Relaxed structures: P213 RhSi(110) on R3m RbIO3(11-20)

1 cell of RhSi(110) on 1 of RbIO3(11-20), with [001] along [1-10-1]; the film is strained by −4.3% and −4.5% in the plane and +4.7% along its normal. The learned potential PET-MAD placed the film on the substrate, for up to three pairs of terminations. DFT then relaxed up to 6 Å on each side of the interface, with the rest of the substrate held and the rest of the film rigid, and the same atoms of each slab alone.

The interface (6 I, 18 O, 6 Rb, 16 Rh and 16 Si atoms), relaxed in r2SCAN+rVV10:
62
Lattice="4.4684 0 0 0.0132 6.3239 0 0 0 46.08" pbc="T T F"
O 2.275 1.741 6.776
I 2.327 0.272 7.836
O 4.139 6.238 7.901
Rb 0.035 3.224 7.984
O 2.095 1.084 9.456
O 2.164 4.351 9.626
O 4.119 2.99 11.057
I 2.297 3.216 11.059
Rb 4.451 6.262 11.07
O 2.15 4.411 12.443
O 2.143 1.249 12.842
I 2.29 0.079 14.221
Rb 0.007 3.163 14.221
O 4.106 6.191 14.221
O 2.143 1.249 15.6
O 2.15 4.411 15.999
Rb 0.001 0.001 17.378
O 4.099 3.029 17.378
I 2.297 3.241 17.378
O 2.15 4.411 18.757
O 2.143 1.249 19.156
Rb 0.011 3.099 20.449
I 2.284 0.019 20.504
O 4.105 6.144 20.492
O 2.115 1.138 21.948
O 2.158 4.29 22.191
O 4.156 2.815 23.339
I 2.37 3.04 23.53
Rb 0.056 6.106 23.637
O 2.41 4.487 24.821
Si 1.732 1.524 26.321
Si 2.647 4.18 26.522
Rh 3.937 2.145 26.9
Rh 0.51 4.543 27.554
Rh 2.688 6.189 27.777
Si 0.373 0.397 28.454
Rh 1.76 2.352 28.61
Si 4.007 3.033 29.176
Si 1.783 4.632 29.605
Si 2.62 0.889 30.258
Rh 3.99 5.258 30.278
Rh 0.408 1.467 30.967
Rh 2.64 3.077 31.353
Rh 1.763 5.6 32.017
Si 0.371 3.638 32.053
Si 4.007 6.218 32.653
Si 1.767 1.471 33.1
Rh 3.992 2.089 33.736
Si 2.606 4.052 33.703
Rh 0.408 4.614 34.386
Rh 2.647 6.227 34.742
Si 0.382 0.487 35.47
Rh 1.754 2.428 35.458
Si 4.008 3.044 36.115
Si 1.783 4.662 36.525
Rh 4.008 5.316 37.073
Si 2.604 0.948 37.288
Rh 0.409 1.492 37.901
Rh 2.681 3.142 38.146
Rh 1.718 5.587 38.837
Si 0.399 3.639 38.876
Si 3.962 6.186 39.392

The strained slab of P213 RhSi(110) alone (16 Rh and 16 Si atoms), relaxed in r2SCAN+rVV10:
32
Lattice="4.4684 0 0 0.0132 6.3239 0 0 0 26.88" pbc="T T F"
Si 1.752 1.492 6.856
Si 2.678 4.012 7.33
Rh 3.98 2.038 7.44
Rh 0.504 4.491 8.14
Rh 2.684 6.141 8.373
Si 0.386 0.364 9.006
Rh 1.796 2.319 9.175
Si 4.03 2.979 9.742
Si 1.804 4.594 10.177
Si 2.646 0.841 10.815
Rh 4.018 5.212 10.845
Rh 0.436 1.422 11.516
Rh 2.666 3.034 11.925
Si 0.397 3.597 12.615
Rh 1.789 5.559 12.579
Si 4.033 6.177 13.215
Si 1.793 1.43 13.662
Rh 4.018 2.048 14.298
Si 2.632 4.011 14.264
Rh 0.434 4.573 14.948
Rh 2.674 6.186 15.304
Si 0.409 0.446 16.032
Rh 1.781 2.386 16.02
Si 4.035 3.003 16.677
Si 1.81 4.621 17.087
Rh 4.035 5.275 17.635
Si 2.63 0.907 17.85
Rh 0.436 1.451 18.463
Rh 2.707 3.101 18.708
Si 0.425 3.598 19.438
Rh 1.745 5.546 19.399
Si 3.988 6.145 19.954
